Relaxed point defects in Ti4MoC4 (I4/m)

Each is one defect in a periodic cell, named by the atoms that it adds and removes. Nearby atoms may have rearranged, and its site needn't be the most stable one. Unless it was free, the lattice is the bulk crystal's, which may come from another functional.

Ta in place of one Ti atom (C32Mo8TaTi31), relaxed in r2SCAN:
72
Lattice="-6.8032 6.8032 0 -6.8032 -6.8032 0 6.8032 0 8.6843" pbc="T T T"
C -7.475 -4.772 0.001
Ta -5.49 -4.131 0.001
Ti -8.096 -2.65 0.001
C -6.137 -2.014 0.001
Ti -10.939 -1.29 0.001
Ti -4.131 -1.284 0.001
C -8.823 -0.663 0.001
C -2.023 -0.666 0.001
Mo -6.796 0.001 0.001
C -11.566 0.649 0.001
C -4.773 0.669 0.001
Ti -9.455 1.292 0.001
Ti -2.656 1.289 0.001
C -7.464 2.026 0.001
Ti -5.512 2.663 0.001
Ti -8.086 4.142 0.001
C -6.135 4.775 0.001
Mo -6.803 6.787 0.001
Ti -4.68 -6.068 2.183
C -5.431 -4.067 2.193
Mo -3.393 -3.397 2.167
C -8.178 -2.732 2.175
C -1.374 -2.735 2.172
Ti -6.061 -2.103 2.185
C -4.062 -1.373 2.177
Ti -8.912 -0.737 2.175
Ti -2.11 -0.739 2.173
Ti -4.686 0.743 2.172
C -9.533 1.376 2.177
C -2.734 1.379 2.173
Ti -7.539 2.115 2.173
Ti -0.745 2.117 2.182
C -5.424 2.738 2.171
Mo -3.4 3.406 2.17
Ti -6.059 4.69 2.173
C -4.063 5.429 2.174
Ti -2.658 -5.514 4.345
Ti -5.515 -4.141 4.346
Ti -1.286 -2.658 4.341
C -6.136 -2.023 4.347
C 0.667 -2.023 4.34
Ti -4.139 -1.285 4.344
C -8.825 -0.663 4.345
C -2.022 -0.663 4.341
Mo -6.801 0.001 4.344
Mo 0.002 0.001 4.343
C -4.775 0.667 4.341
C 2.029 0.667 4.346
Ti -2.658 1.289 4.342
C -7.467 2.028 4.341
C -0.664 2.028 4.345
Ti -5.515 2.662 4.341
Ti -1.286 4.146 4.346
Ti -4.139 5.518 4.343
C -2.734 -5.424 6.514
Ti -0.745 -4.686 6.504
Mo -3.4 -3.397 6.517
C -1.375 -2.732 6.511
Ti -6.059 -2.114 6.513
Ti 0.742 -2.103 6.502
C -4.063 -1.374 6.513
C 2.741 -1.373 6.51
Ti -2.109 -0.737 6.512
Ti -4.68 0.735 6.504
Ti 2.118 0.743 6.514
C -2.73 1.376 6.51
Ti -0.736 2.115 6.514
C -5.431 2.737 6.493
C 1.379 2.738 6.515
Mo -3.393 3.406 6.52
C -1.374 4.068 6.515
Ti -2.11 6.064 6.514

Ta in place of one Mo atom (C32Mo7TaTi32), relaxed in r2SCAN:
72
Lattice="-6.8032 6.8032 0 -6.8032 -6.8032 0 6.8032 0 8.6843" pbc="T T T"
Ta -6.8 -6.801 0.002
C -7.471 -4.755 0.001
Ti -5.505 -4.124 0.001
Ti -8.09 -2.648 0.001
C -6.137 -2.022 0.001
Ti -10.925 -1.292 0.001
Ti -4.15 -1.288 0.001
C -8.823 -0.66 0.001
C -2.043 -0.669 0.001
Mo -6.8 0.002 0.002
C -11.556 0.674 0.001
C -4.776 0.664 0.001
Ti -9.449 1.292 0.001
Ti -2.674 1.296 0.001
C -7.461 2.026 0.001
Ti -5.509 2.651 0.001
Ti -8.093 4.127 0.001
C -6.128 4.759 0.001
Ti -4.669 -6.055 2.169
C -5.423 -4.062 2.173
Mo -3.398 -3.4 2.177
C -8.177 -2.728 2.176
C -1.373 -2.737 2.172
Ti -6.061 -2.107 2.178
C -4.07 -1.375 2.176
Ti -8.908 -0.737 2.178
Ti -2.128 -0.745 2.169
Ti -4.691 0.741 2.178
C -9.529 1.379 2.176
C -2.735 1.379 2.172
Ti -7.539 2.111 2.178
Ti -0.743 2.133 2.169
C -5.422 2.731 2.176
Mo -3.398 3.404 2.178
Ti -6.053 4.674 2.169
C -4.061 5.428 2.173
Ti -2.657 -5.513 4.347
Ti -5.512 -4.141 4.34
Ti -1.285 -2.658 4.339
C -6.135 -2.024 4.347
C 0.669 -2.024 4.339
Ti -4.14 -1.286 4.347
C -8.826 -0.663 4.347
C -2.023 -0.663 4.34
Mo 0.003 0.002 4.31
C -4.774 0.667 4.347
C 2.029 0.667 4.34
Ti -2.656 1.29 4.34
C -7.465 2.028 4.347
C -0.662 2.028 4.34
Ti -5.512 2.662 4.347
Ti -1.285 4.145 4.347
Ti -4.14 5.517 4.34
Mo -6.8 0.002 4.377
C -2.736 -5.424 6.515
Ti -0.743 -4.67 6.517
Mo -3.398 -3.4 6.507
C -1.374 -2.728 6.511
Ti -6.053 -2.129 6.517
Ti 0.742 -2.107 6.509
C -4.061 -1.375 6.515
C 2.733 -1.376 6.512
Ti -2.105 -0.737 6.509
Ti -4.669 0.748 6.517
Ti 2.112 0.741 6.509
C -2.726 1.379 6.511
Ti -0.735 2.111 6.509
C -5.423 2.741 6.514
C 1.381 2.732 6.511
Mo -3.398 3.404 6.508
C -1.374 4.066 6.515
Ti -2.128 6.058 6.518

Ta in place of one C atom (C31Mo8TaTi32), relaxed in r2SCAN:
72
Lattice="-6.8032 6.8032 0 -6.8032 -6.8032 0 6.8032 0 8.6843" pbc="T T T"
Mo -6.821 -6.779 0
C -7.462 -4.662 0
Ti -5.342 -4.23 0
Ti -9.252 -3.089 0
Ta -7.208 -2.325 0
Ti -4.081 -1.311 0
Ti -11.031 -1.229 0
C -8.763 -0.738 0
C -2.036 -0.709 0
Mo -6.728 0.199 0
C -11.56 0.683 0
C -4.743 0.662 0
Ti -2.682 1.19 0
Ti -9.405 1.275 0
C -7.456 2.09 0
Ti -5.435 2.734 0
Ti -8.072 4.144 0
C -6.137 4.802 0
C -8.104 -2.703 2.077
Ti -8.873 -0.743 2.148
Ti -0.702 2.15 2.134
Ti -4.649 -6.058 2.182
C -5.375 -4.056 2.178
Mo -3.369 -3.401 2.202
C -1.345 -2.723 2.182
C -4.031 -1.374 2.18
Ti -2.073 -0.73 2.178
Ti -4.671 0.722 2.186
C -9.497 1.375 2.167
C -2.713 1.361 2.192
Ti -7.509 2.137 2.179
C -5.424 2.739 2.173
Ti -6.062 4.716 2.183
C -4.059 5.449 2.181
Ti -5.969 -2.074 2.33
Mo -3.453 3.378 2.271
Ti -2.621 -5.513 4.343
Ti -5.485 -4.143 4.347
C 0.705 -2.023 4.308
C -8.791 -0.659 4.326
Mo 0.027 0.02 4.316
C 2.06 0.675 4.334
Ti -2.621 1.29 4.342
C -0.636 2.037 4.329
Ti -5.485 2.66 4.338
Ti -1.263 4.15 4.33
Ti -4.092 5.536 4.317
Ti -1.263 -2.654 4.355
C -6.098 -2.023 4.377
Ti -4.092 -1.267 4.368
C -1.988 -0.659 4.359
Mo -6.776 0.02 4.368
C -4.743 0.675 4.35
C -7.44 2.037 4.355
Mo -3.453 -3.425 6.413
Ti 0.834 -2.074 6.354
C -2.713 -5.443 6.492
Ti -6.062 -2.087 6.501
C -4.059 -1.355 6.503
C 2.772 -1.374 6.504
Ti -2.07 -0.743 6.537
Ti -4.649 0.745 6.502
Ti 2.132 0.722 6.498
C -2.694 1.375 6.517
Ti -0.705 2.137 6.505
C -5.375 2.747 6.506
C 1.379 2.739 6.511
Mo -3.369 3.402 6.483
C -1.345 4.08 6.502
Ti -2.073 6.073 6.507
Ti -0.702 -4.654 6.551
C -1.301 -2.703 6.608
